Relaxed structures: P6/mmm TaB2(0001) on Fm-3m CaF2(111)

12 cells of TaB2(0001) on 7 of CaF2(111), with [01-10] along [2-31]; the film is strained by −4.9% and −4.9% in the plane and +4.9% along its normal. The learned potential PET-MAD placed the film on the substrate, for up to three pairs of terminations. DFT then relaxed up to 6 Å on each side of the interface, with the rest of the substrate held and the rest of the film rigid, and the same atoms of each slab alone.

The interface (96 B, 42 Ca, 84 F and 48 Ta atoms), relaxed in r2SCAN+rVV10:
270
Lattice="-1.9187 9.9698 0 -7.6747 -6.6465 0 0 0 44.8" pbc="T T F"
F -5.752 -3.321 6.532
F -7.67 0.002 6.532
F -3.833 0.002 6.532
F -9.589 3.325 6.532
F -5.752 3.325 6.532
F -1.914 3.325 6.532
F -3.833 6.649 6.532
Ca -7.673 -2.217 7.341
Ca -3.835 -2.217 7.341
Ca -5.754 1.106 7.341
Ca -1.917 1.106 7.341
Ca -7.673 4.429 7.341
Ca -3.835 4.429 7.341
Ca -1.917 7.753 7.341
F -7.67 -4.431 8.131
F -5.752 -1.108 8.131
F -1.914 -1.108 8.131
F -7.67 2.216 8.131
F -3.833 2.216 8.131
F -5.752 5.539 8.131
F -1.914 5.539 8.131
F -7.674 -2.216 9.674
F -3.837 -2.216 9.674
F -5.756 1.107 9.674
F -1.918 1.107 9.674
F -7.674 4.431 9.674
F -3.837 4.43 9.674
F -1.918 7.754 9.674
Ca -7.678 -4.432 10.458
Ca -5.76 -1.108 10.458
Ca -1.922 -1.108 10.458
Ca -7.678 2.215 10.458
Ca -3.841 2.215 10.458
Ca -5.76 5.538 10.458
Ca -1.922 5.538 10.458
F -5.756 -3.325 11.246
F -7.675 -0.002 11.246
F -3.837 -0.002 11.246
F -5.756 3.322 11.246
F -1.919 3.322 11.246
F -3.837 6.645 11.246
F -1.919 9.968 11.246
F -7.675 -4.431 12.817
F -5.756 -1.108 12.817
F -1.919 -1.108 12.817
F -7.675 2.216 12.817
F -3.837 2.216 12.817
F -5.756 5.539 12.817
F -1.919 5.539 12.817
Ca -5.756 -3.323 13.601
Ca -7.675 0 13.601
Ca -3.837 0 13.601
Ca 0 0 13.601
Ca -5.756 3.323 13.601
Ca -1.919 3.323 13.601
Ca -3.837 6.646 13.601
F -7.675 -2.216 14.384
F -3.837 -2.216 14.384
F -5.756 1.108 14.384
F -1.919 1.108 14.384
F -7.675 4.431 14.384
F -3.837 4.431 14.384
F -1.919 7.754 14.384
F -5.756 -3.323 15.95
F -7.675 0 15.95
F -3.837 0 15.95
F 0 0 15.95
F -5.756 3.323 15.95
F -1.919 3.323 15.95
F -3.837 6.646 15.95
Ca -7.675 -2.216 16.734
Ca -3.837 -2.216 16.734
Ca -5.756 1.108 16.734
Ca -1.919 1.108 16.734
Ca -7.675 4.431 16.734
Ca -3.837 4.431 16.734
Ca -1.919 7.754 16.734
F -7.675 -4.431 17.517
F -5.756 -1.108 17.517
F -1.919 -1.108 17.517
F -7.675 2.216 17.517
F -3.837 2.216 17.517
F -5.756 5.539 17.517
F -1.919 5.539 17.517
F -7.685 -2.202 19.083
F -3.844 -2.233 19.084
F -5.739 1.109 19.083
F -1.966 1.109 19.079
F -3.837 4.431 19.08
F -7.649 4.471 19.079
F -1.896 7.712 19.079
Ca -7.682 -4.425 19.819
Ca -1.92 -1.118 19.82
Ca -7.665 2.219 19.82
Ca -5.755 -1.109 19.889
Ca -3.872 2.213 19.902
Ca -1.901 5.509 19.901
Ca -5.739 5.568 19.904
F 0 0 20.513
F -1.952 3.282 20.639
F -5.774 3.37 20.641
F -3.785 6.638 20.641
F -5.813 -3.274 20.695
F -3.851 -0.075 20.695
F -7.603 0.024 20.694
F -7.766 -4.496 22.094
F -1.815 -1.152 22.096
F -7.688 2.326 22.094
F -3.838 4.429 22.273
F -3.994 1.915 22.381
F -1.579 5.545 22.378
F -5.934 5.824 22.378
F -5.755 -1.109 22.472
Ca 0.001 0.001 22.847
Ca -2.135 3.192 22.947
Ca -3.612 6.522 22.95
Ca -5.761 3.573 22.952
Ca -5.978 -3.354 23.123
Ca -3.699 -0.181 23.128
Ca -7.588 0.207 23.119
F -7.982 4.44 23.949
F -1.769 0.842 23.956
F -1.757 8.018 23.951
F -8.007 -3.144 24.143
F -2.87 -2.046 24.138
F -6.384 1.845 24.134
Ta -8.284 -3.286 26.187
Ta -2.607 -2.218 26.186
Ta -1.629 0.599 26.164
Ta -6.376 2.16 26.185
Ta -8.253 4.433 26.159
Ta -1.621 8.249 26.156
Ta -3.538 2.785 26.341
Ta -5.404 4.981 26.334
Ta -2.574 5.502 26.34
Ta -5.413 -2.752 26.441
Ta -7.346 -0.589 26.441
Ta -4.501 0.001 26.444
B -9.591 3.317 27.832
B -7.986 -5.006 27.867
B -6.722 -3.911 27.927
B -2.847 -0.553 27.927
B -7.696 1.123 27.929
B -1.896 2.204 27.91
B -8.007 2.767 27.86
B -5.13 3.318 27.949
B -6.732 3.856 27.91
B -2.232 3.856 27.949
B -7.035 5.51 27.949
B -4.147 6.097 27.949
B -1.295 6.655 27.947
B -2.882 7.216 27.907
B -3.184 8.866 27.864
B -7.043 -2.246 27.994
B -4.127 -1.665 27.994
B -5.755 -1.113 28.027
B -6.09 0.57 27.991
B -3.173 1.109 27.953
B -4.801 1.669 27.975
B -3.84 4.424 27.982
B -0.969 4.97 27.976
B -5.742 6.636 27.974
Ta -5.434 -2.794 29.688
Ta -7.366 -0.554 29.689
Ta -4.463 0.003 29.692
Ta -1.582 0.545 29.677
Ta -6.401 2.221 29.698
Ta -3.512 2.765 29.697
Ta -0.645 3.301 29.686
Ta -8.321 4.412 29.674
Ta -5.437 4.97 29.695
Ta -2.56 5.534 29.688
Ta -4.463 7.751 29.688
Ta -1.6 8.317 29.67
B -6.714 -3.884 31.44
B -7.034 -2.223 31.44
B -4.156 -1.669 31.44
B -5.754 -1.115 31.44
B -2.876 -0.561 31.44
B -6.074 0.547 31.44
B -7.673 1.101 31.44
B -3.196 1.101 31.44
B -4.795 1.654 31.44
B -0.318 1.654 31.44
B -1.917 2.208 31.44
B -7.993 2.762 31.44
B -5.115 3.316 31.44
B -6.714 3.87 31.44
B -2.237 3.87 31.44
B -3.836 4.424 31.44
B -0.958 4.978 31.44
B -7.034 5.532 31.44
B -4.155 6.085 31.44
B -5.754 6.639 31.44
B -1.277 6.639 31.44
B -2.876 7.193 31.44
B -3.196 8.855 31.44
B -1.917 9.963 31.44
Ta -5.435 -2.777 33.177
Ta -7.353 -0.561 33.177
Ta -4.475 -0.007 33.177
Ta -1.597 0.547 33.177
Ta -6.394 2.208 33.177
Ta -3.516 2.762 33.177
Ta -0.638 3.316 33.177
Ta -8.313 4.424 33.177
Ta -5.435 4.978 33.177
Ta -2.557 5.531 33.177
Ta -4.475 7.747 33.177
Ta -1.597 8.301 33.177
B -6.714 -3.884 34.906
B -7.035 -2.222 34.906
B -4.157 -1.668 34.906
B -5.754 -1.115 34.906
B -2.876 -0.561 34.906
B -6.075 0.547 34.906
B -7.673 1.101 34.906
B -3.197 1.101 34.906
B -4.795 1.655 34.906
B -0.319 1.655 34.906
B -1.917 2.209 34.906
B -7.994 2.763 34.906
B -5.116 3.317 34.906
B -6.714 3.87 34.906
B -2.238 3.871 34.906
B -3.835 4.424 34.906
B -0.957 4.978 34.906
B -7.035 5.532 34.906
B -4.157 6.086 34.906
B -5.754 6.64 34.906
B -1.278 6.64 34.906
B -2.876 7.194 34.906
B -3.197 8.856 34.906
B -1.917 9.963 34.906
Ta -8.311 -3.332 36.644
Ta -5.433 -2.778 36.644
Ta -7.352 -0.562 36.644
Ta -4.474 -0.008 36.644
Ta -1.596 0.546 36.644
Ta -9.271 1.653 36.644
Ta -6.393 2.207 36.644
Ta -3.515 2.761 36.644
Ta -8.311 4.423 36.644
Ta -5.433 4.977 36.644
Ta -2.555 5.53 36.644
Ta -4.474 7.746 36.644
B -7.99 -4.994 38.338
B -6.711 -3.886 38.339
B -7.031 -2.225 38.338
B -8.63 -1.67 38.339
B -4.153 -1.671 38.338
B -5.752 -1.116 38.339
B -2.874 -0.562 38.339
B -8.95 -0.009 38.338
B -6.072 0.544 38.338
B -7.67 1.099 38.339
B -3.193 1.098 38.338
B -4.792 1.653 38.339
B -1.914 2.207 38.339
B -7.99 2.76 38.338
B -9.589 3.315 38.339
B -5.112 3.314 38.338
B -6.711 3.869 38.339
B -2.234 3.868 38.338
B -3.833 4.423 38.339
B -7.031 5.529 38.338
B -4.153 6.083 38.338
B -5.752 6.638 38.339
B -2.874 7.192 38.339
B -3.194 8.853 38.338

The strained slab of P6/mmm TaB2(0001) alone (96 B and 48 Ta atoms), relaxed in r2SCAN+rVV10:
144
Lattice="-1.9187 9.9698 0 -7.6747 -6.6465 0 0 0 25.6" pbc="T T F"
Ta -8.312 -3.331 6.744
Ta -5.434 -2.777 6.744
Ta -7.353 -0.562 6.744
Ta -4.475 -0.008 6.744
Ta -1.597 0.546 6.744
Ta -6.393 2.208 6.744
Ta -3.515 2.762 6.744
Ta -8.312 4.423 6.744
Ta -5.434 4.977 6.744
Ta -2.556 5.531 6.744
Ta -4.475 7.747 6.744
Ta -1.597 8.3 6.744
B -7.991 -4.993 8.379
B -6.715 -3.884 8.379
B -7.031 -2.224 8.378
B -4.153 -1.67 8.379
B -5.756 -1.115 8.379
B -2.878 -0.561 8.379
B -8.95 -0.008 8.378
B -6.072 0.546 8.378
B -7.674 1.1 8.379
B -3.194 1.099 8.379
B -4.796 1.655 8.379
B -1.918 2.209 8.378
B -7.991 2.761 8.378
B -5.112 3.315 8.379
B -6.715 3.87 8.379
B -2.234 3.869 8.378
B -3.837 4.424 8.378
B -0.959 4.978 8.379
B -7.031 5.53 8.379
B -4.153 6.084 8.379
B -5.756 6.639 8.379
B -2.878 7.193 8.378
B -3.194 8.854 8.378
B -1.918 9.963 8.379
Ta -5.434 -2.777 10.124
Ta -7.353 -0.562 10.124
Ta -4.475 -0.008 10.124
Ta -1.597 0.546 10.124
Ta -6.394 2.208 10.124
Ta -3.515 2.762 10.124
Ta -0.637 3.315 10.124
Ta -8.312 4.423 10.124
Ta -5.434 4.977 10.124
Ta -2.556 5.531 10.124
Ta -4.475 7.746 10.124
Ta -1.597 8.3 10.124
B -6.713 -3.885 11.876
B -7.033 -2.223 11.876
B -4.155 -1.669 11.876
B -5.754 -1.115 11.876
B -2.876 -0.562 11.876
B -6.074 0.546 11.876
B -7.673 1.1 11.876
B -3.196 1.1 11.876
B -4.795 1.654 11.876
B -0.318 1.654 11.876
B -1.917 2.208 11.876
B -7.993 2.762 11.876
B -5.115 3.316 11.876
B -6.713 3.869 11.876
B -2.236 3.869 11.876
B -3.835 4.423 11.876
B -0.957 4.977 11.876
B -7.033 5.531 11.876
B -4.155 6.085 11.876
B -5.754 6.639 11.876
B -1.277 6.639 11.876
B -2.876 7.193 11.876
B -3.196 8.854 11.876
B -1.917 9.962 11.876
Ta -5.434 -2.777 13.613
Ta -7.353 -0.562 13.613
Ta -4.475 -0.008 13.613
Ta -1.597 0.546 13.613
Ta -6.394 2.208 13.613
Ta -3.516 2.762 13.613
Ta -0.638 3.316 13.613
Ta -8.312 4.423 13.613
Ta -5.434 4.977 13.613
Ta -2.556 5.531 13.613
Ta -4.475 7.747 13.613
Ta -1.597 8.3 13.613
B -6.713 -3.884 15.342
B -7.034 -2.222 15.342
B -8.632 -1.669 15.342
B -4.156 -1.668 15.342
B -5.754 -1.115 15.342
B -2.876 -0.561 15.342
B -6.075 0.547 15.342
B -7.672 1.1 15.342
B -3.197 1.101 15.342
B -4.794 1.654 15.342
B -0.319 1.655 15.342
B -1.916 2.208 15.342
B -7.993 2.763 15.342
B -5.115 3.316 15.342
B -6.713 3.87 15.342
B -2.237 3.87 15.342
B -3.835 4.424 15.342
B -7.034 5.532 15.342
B -4.156 6.086 15.342
B -5.754 6.639 15.342
B -1.278 6.64 15.342
B -2.876 7.193 15.342
B -3.197 8.855 15.342
B -1.916 9.962 15.342
Ta -8.311 -3.332 17.08
Ta -5.433 -2.778 17.08
Ta -7.351 -0.563 17.08
Ta -4.473 -0.009 17.08
Ta -1.595 0.545 17.08
Ta -9.27 1.653 17.08
Ta -6.392 2.207 17.08
Ta -3.514 2.76 17.08
Ta -8.311 4.422 17.08
Ta -5.433 4.976 17.08
Ta -2.555 5.53 17.08
Ta -4.473 7.745 17.08
B -7.99 -4.995 18.774
B -6.71 -3.886 18.775
B -7.03 -2.225 18.774
B -8.629 -1.671 18.775
B -4.152 -1.671 18.774
B -5.751 -1.117 18.775
B -2.873 -0.563 18.775
B -8.949 -0.01 18.774
B -6.071 0.544 18.774
B -7.67 1.099 18.775
B -3.193 1.098 18.774
B -4.792 1.653 18.775
B -1.914 2.207 18.775
B -7.99 2.759 18.774
B -9.588 3.314 18.775
B -5.112 3.313 18.774
B -6.71 3.868 18.775
B -2.234 3.867 18.774
B -3.832 4.422 18.775
B -7.03 5.529 18.774
B -4.152 6.083 18.774
B -5.751 6.638 18.775
B -2.873 7.191 18.775
B -3.193 8.852 18.774

The interface (96 B, 42 Ca, 84 F and 48 Ta atoms), relaxed in r2SCAN+rVV10:
270
Lattice="-1.9187 9.9698 0 -7.6747 -6.6465 0 0 0 44.8" pbc="T T F"
F -5.752 -3.321 6.529
F -7.67 0.002 6.529
F -3.833 0.002 6.529
F -9.589 3.325 6.529
F -5.752 3.325 6.529
F -1.914 3.325 6.529
F -3.833 6.649 6.529
Ca -7.673 -2.217 7.338
Ca -3.835 -2.217 7.338
Ca -5.754 1.106 7.338
Ca -1.917 1.106 7.338
Ca -7.673 4.429 7.338
Ca -3.835 4.429 7.338
Ca -1.917 7.753 7.338
F -7.67 -4.431 8.128
F -5.752 -1.108 8.128
F -1.914 -1.108 8.128
F -7.67 2.216 8.128
F -3.833 2.216 8.128
F -5.752 5.539 8.128
F -1.914 5.539 8.128
F -7.674 -2.216 9.67
F -3.837 -2.216 9.67
F -5.756 1.107 9.67
F -1.918 1.107 9.67
F -7.674 4.431 9.67
F -3.837 4.43 9.67
F -1.918 7.754 9.67
Ca -7.678 -4.432 10.454
Ca -5.76 -1.108 10.454
Ca -1.922 -1.108 10.454
Ca -7.678 2.215 10.454
Ca -3.841 2.215 10.454
Ca -5.76 5.538 10.454
Ca -1.922 5.538 10.454
F -5.756 -3.325 11.243
F -7.675 -0.002 11.243
F -3.837 -0.002 11.243
F -5.756 3.322 11.243
F -1.919 3.322 11.243
F -3.837 6.645 11.243
F -1.919 9.968 11.243
F -7.675 -4.431 12.814
F -5.756 -1.108 12.814
F -1.919 -1.108 12.814
F -7.675 2.216 12.814
F -3.837 2.216 12.814
F -5.756 5.539 12.814
F -1.919 5.539 12.814
Ca -5.756 -3.323 13.597
Ca -7.675 0 13.597
Ca -3.837 0 13.597
Ca 0 0 13.597
Ca -5.756 3.323 13.597
Ca -1.919 3.323 13.597
Ca -3.837 6.646 13.597
F -7.675 -2.216 14.381
F -3.837 -2.216 14.381
F -5.756 1.108 14.381
F -1.919 1.108 14.381
F -7.675 4.431 14.381
F -3.837 4.431 14.381
F -1.919 7.754 14.381
F -5.756 -3.323 15.947
F -7.675 0 15.947
F -3.837 0 15.947
F 0 0 15.947
F -5.756 3.323 15.947
F -1.919 3.323 15.947
F -3.837 6.646 15.947
Ca -7.675 -2.216 16.73
Ca -3.837 -2.216 16.73
Ca -5.756 1.108 16.73
Ca -1.919 1.108 16.73
Ca -7.675 4.431 16.73
Ca -3.837 4.431 16.73
Ca -1.919 7.754 16.73
F -7.675 -4.431 17.514
F -5.756 -1.108 17.514
F -1.919 -1.108 17.514
F -7.675 2.216 17.514
F -3.837 2.216 17.514
F -5.756 5.539 17.514
F -1.919 5.539 17.514
F -7.683 -2.204 19.066
F -3.822 -2.215 19.066
F -5.739 1.102 19.085
F -1.923 1.127 19.086
F -7.681 4.416 19.066
F -3.853 4.417 19.086
F -1.919 7.754 19.083
Ca -7.68 -4.407 19.838
Ca -5.732 -1.117 19.837
Ca -5.775 5.521 19.839
Ca -1.897 -1.116 19.873
Ca -7.694 2.199 19.876
Ca -3.838 2.216 19.87
Ca -1.923 5.562 19.875
F -7.671 -6.619 20.625
F -5.757 -3.325 20.599
F -7.65 -0.018 20.626
F -3.864 6.633 20.625
F -3.768 -0.033 20.669
F -5.824 3.276 20.677
F -1.926 3.404 20.674
F -7.686 -4.4 22.128
F -5.721 -1.119 22.128
F -3.836 2.215 22.148
F -5.779 5.513 22.13
F -1.723 -1.215 22.278
F -7.882 2.087 22.296
F -1.922 5.776 22.29
Ca -5.757 -3.327 22.95
Ca -7.673 -6.502 22.954
Ca -7.546 -0.084 22.952
Ca -3.804 -0.002 22.981
Ca -5.772 3.296 22.987
Ca -1.935 3.349 22.987
Ca -3.966 6.581 22.952
F -7.671 -2.239 23.573
F -3.857 -2.21 23.575
F -5.731 1.091 23.584
F -1.917 1.134 23.588
F -7.662 4.442 23.573
F -3.862 4.419 23.585
F -2.032 7.774 24.611
B -2.033 7.773 26.083
B -7.151 -4.406 26.316
B -5.87 -3.305 26.322
B -6.182 -1.644 26.318
B -7.776 -1.091 26.319
B -3.316 -1.081 26.319
B -4.906 -0.534 26.329
B -2.042 0.031 26.335
B -5.22 1.126 26.347
B -6.815 1.681 26.334
B -2.356 1.689 26.345
B -1.078 2.791 26.326
B -7.139 3.341 26.315
B -8.753 3.909 26.322
B -4.277 3.886 26.346
B -5.87 4.444 26.329
B -1.397 4.442 26.314
B -2.999 4.991 26.338
B -6.193 6.105 26.319
B -4.921 7.209 26.323
B -8.051 0.552 26.424
B -3.952 2.234 26.351
B -3.358 6.626 26.428
B -2.363 9.493 26.428
Ta -7.467 -2.744 28.019
Ta -4.587 -2.199 28.02
Ta -6.492 0.014 28.046
Ta -3.628 0.572 28.046
Ta -0.756 1.144 28.048
Ta -8.437 2.226 27.984
Ta -5.552 2.781 28.049
Ta -2.675 3.347 28.045
Ta -7.474 5 28.019
Ta -1.714 6.123 27.985
Ta -3.62 8.322 27.981
Ta -4.603 5.543 28.051
B -7.149 -4.409 29.75
B -5.869 -3.305 29.741
B -6.189 -1.645 29.75
B -7.788 -1.086 29.741
B -3.305 -1.094 29.742
B -4.904 -0.54 29.75
B -2.027 0.015 29.743
B -8.113 0.573 29.744
B -6.834 1.677 29.745
B -7.158 3.339 29.744
B -8.751 3.893 29.741
B -1.394 4.458 29.744
B -2.991 5.009 29.745
B -6.194 6.112 29.75
B -3.31 6.668 29.743
B -4.906 7.217 29.74
B -2.032 7.772 29.724
B -2.352 9.431 29.743
B -5.23 1.124 29.759
B -2.353 1.682 29.758
B -3.95 2.233 29.753
B -1.072 2.796 29.751
B -4.275 3.896 29.759
B -5.877 4.446 29.752
Ta -7.47 -2.751 31.492
Ta -4.592 -2.197 31.492
Ta -6.51 0.019 31.492
Ta -3.632 0.573 31.492
Ta -0.754 1.126 31.492
Ta -8.429 2.234 31.492
Ta -5.551 2.788 31.492
Ta -2.673 3.342 31.492
Ta -7.47 5.003 31.492
Ta -4.592 5.557 31.492
Ta -1.714 6.111 31.492
Ta -3.632 8.327 31.492
B -7.15 -4.412 33.229
B -5.871 -3.305 33.229
B -6.191 -1.643 33.229
B -7.79 -1.089 33.229
B -3.312 -1.089 33.229
B -4.911 -0.535 33.229
B -2.033 0.019 33.229
B -8.109 0.572 33.229
B -5.231 1.126 33.229
B -6.83 1.68 33.229
B -2.353 1.68 33.229
B -3.952 2.234 33.229
B -1.074 2.788 33.229
B -7.15 3.342 33.229
B -8.749 3.896 33.229
B -4.272 3.896 33.229
B -5.871 4.45 33.229
B -1.394 4.45 33.229
B -2.993 5.004 33.229
B -6.191 6.111 33.229
B -3.312 6.665 33.229
B -4.911 7.219 33.229
B -2.033 7.773 33.229
B -2.353 9.435 33.229
Ta -7.469 -2.753 34.989
Ta -4.591 -2.199 34.989
Ta -6.51 0.016 34.989
Ta -3.632 0.57 34.989
Ta -0.754 1.124 34.989
Ta -8.429 2.232 34.989
Ta -5.551 2.786 34.989
Ta -2.673 3.34 34.989
Ta -7.469 5.001 34.989
Ta -4.591 5.555 34.989
Ta -1.713 6.109 34.989
Ta -3.632 8.325 34.989
B -7.149 -4.412 36.673
B -5.87 -3.306 36.671
B -6.19 -1.643 36.673
B -7.789 -1.09 36.671
B -3.312 -1.089 36.673
B -4.911 -0.536 36.671
B -2.033 0.018 36.671
B -8.109 0.572 36.673
B -5.231 1.126 36.673
B -6.83 1.679 36.671
B -2.353 1.68 36.673
B -3.952 2.233 36.671
B -1.074 2.787 36.671
B -7.149 3.342 36.673
B -8.748 3.895 36.671
B -4.271 3.896 36.673
B -5.87 4.449 36.671
B -1.393 4.449 36.673
B -2.992 5.003 36.671
B -6.19 6.111 36.673
B -3.312 6.665 36.673
B -4.911 7.218 36.671
B -2.033 7.772 36.671
B -2.353 9.434 36.673
Ta -7.469 -2.751 38.275
Ta -4.591 -2.197 38.275
Ta -6.51 0.019 38.275
Ta -3.632 0.573 38.275
Ta -0.754 1.126 38.275
Ta -8.428 2.234 38.275
Ta -5.55 2.788 38.275
Ta -2.672 3.342 38.275
Ta -7.469 5.003 38.275
Ta -4.591 5.557 38.275
Ta -1.713 6.111 38.275
Ta -3.632 8.327 38.275

The strained slab of P6/mmm TaB2(0001) alone (96 B and 48 Ta atoms), relaxed in r2SCAN+rVV10:
144
Lattice="-1.9187 9.9698 0 -7.6747 -6.6465 0 0 0 25.6" pbc="T T F"
B -7.151 -4.413 6.835
B -5.873 -3.305 6.835
B -6.191 -1.644 6.835
B -7.792 -1.09 6.835
B -3.313 -1.09 6.835
B -4.914 -0.536 6.835
B -2.035 0.018 6.835
B -8.11 0.572 6.835
B -5.232 1.125 6.835
B -6.832 1.679 6.835
B -2.354 1.679 6.834
B -3.954 2.233 6.835
B -1.076 2.787 6.835
B -7.151 3.34 6.835
B -8.751 3.895 6.835
B -4.272 3.895 6.835
B -5.873 4.449 6.835
B -1.394 4.448 6.835
B -2.995 5.003 6.835
B -6.191 6.11 6.835
B -3.313 6.664 6.835
B -4.914 7.218 6.835
B -2.036 7.772 6.835
B -2.354 9.433 6.835
Ta -7.471 -2.752 8.533
Ta -4.593 -2.198 8.533
Ta -6.512 0.018 8.533
Ta -3.634 0.572 8.533
Ta -0.756 1.125 8.533
Ta -8.431 2.233 8.533
Ta -5.553 2.787 8.533
Ta -2.675 3.341 8.533
Ta -7.471 5.003 8.532
Ta -4.593 5.556 8.533
Ta -1.715 6.11 8.533
Ta -3.634 8.326 8.532
B -7.152 -4.413 10.248
B -5.872 -3.306 10.248
B -6.193 -1.644 10.248
B -7.791 -1.09 10.248
B -3.315 -1.09 10.248
B -4.913 -0.536 10.248
B -2.035 0.018 10.248
B -8.111 0.572 10.248
B -5.233 1.126 10.248
B -6.831 1.679 10.248
B -2.355 1.68 10.248
B -3.953 2.233 10.248
B -1.075 2.787 10.248
B -7.152 3.341 10.248
B -8.75 3.895 10.248
B -4.274 3.895 10.248
B -5.872 4.449 10.248
B -1.396 4.449 10.248
B -2.994 5.003 10.248
B -6.193 6.111 10.248
B -3.315 6.664 10.248
B -4.913 7.218 10.248
B -2.035 7.772 10.248
B -2.355 9.434 10.248
Ta -7.472 -2.752 11.989
Ta -4.593 -2.198 11.989
Ta -6.512 0.018 11.989
Ta -3.634 0.572 11.989
Ta -0.756 1.126 11.989
Ta -8.431 2.233 11.989
Ta -5.553 2.787 11.989
Ta -2.675 3.341 11.989
Ta -7.472 5.003 11.989
Ta -4.593 5.557 11.989
Ta -1.715 6.11 11.989
Ta -3.634 8.326 11.989
B -7.152 -4.413 13.726
B -5.873 -3.305 13.726
B -6.192 -1.644 13.726
B -7.791 -1.09 13.726
B -3.314 -1.09 13.726
B -4.913 -0.536 13.726
B -2.035 0.018 13.726
B -8.111 0.572 13.726
B -5.233 1.126 13.726
B -6.832 1.679 13.726
B -2.355 1.679 13.726
B -3.954 2.233 13.726
B -1.076 2.787 13.726
B -7.152 3.341 13.726
B -8.751 3.895 13.726
B -4.274 3.895 13.726
B -5.873 4.449 13.726
B -1.396 4.449 13.726
B -2.995 5.003 13.726
B -6.192 6.11 13.726
B -3.314 6.664 13.726
B -4.913 7.218 13.726
B -2.035 7.772 13.726
B -2.355 9.434 13.726
Ta -7.471 -2.754 15.486
Ta -4.593 -2.2 15.486
Ta -6.512 0.016 15.486
Ta -3.634 0.569 15.486
Ta -0.756 1.123 15.486
Ta -8.431 2.231 15.486
Ta -5.553 2.785 15.486
Ta -2.675 3.339 15.486
Ta -7.471 5 15.486
Ta -4.593 5.554 15.486
Ta -1.715 6.108 15.486
Ta -3.634 8.324 15.486
B -7.151 -4.413 17.17
B -5.872 -3.307 17.168
B -6.192 -1.644 17.17
B -7.791 -1.091 17.168
B -3.314 -1.09 17.17
B -4.913 -0.537 17.168
B -2.035 0.017 17.168
B -8.11 0.571 17.17
B -5.232 1.125 17.17
B -6.832 1.678 17.168
B -2.354 1.679 17.17
B -3.954 2.232 17.168
B -1.075 2.786 17.168
B -7.151 3.341 17.17
B -8.75 3.894 17.168
B -4.273 3.895 17.17
B -5.872 4.448 17.168
B -1.395 4.449 17.17
B -2.994 5.002 17.168
B -6.192 6.11 17.17
B -3.314 6.664 17.17
B -4.913 7.217 17.168
B -2.035 7.771 17.168
B -2.354 9.434 17.17
Ta -7.471 -2.752 18.772
Ta -4.593 -2.198 18.772
Ta -6.512 0.018 18.772
Ta -3.634 0.572 18.772
Ta -0.756 1.126 18.772
Ta -8.43 2.233 18.772
Ta -5.552 2.787 18.772
Ta -2.674 3.341 18.772
Ta -7.471 5.003 18.772
Ta -4.593 5.557 18.772
Ta -1.715 6.11 18.772
Ta -3.634 8.326 18.772
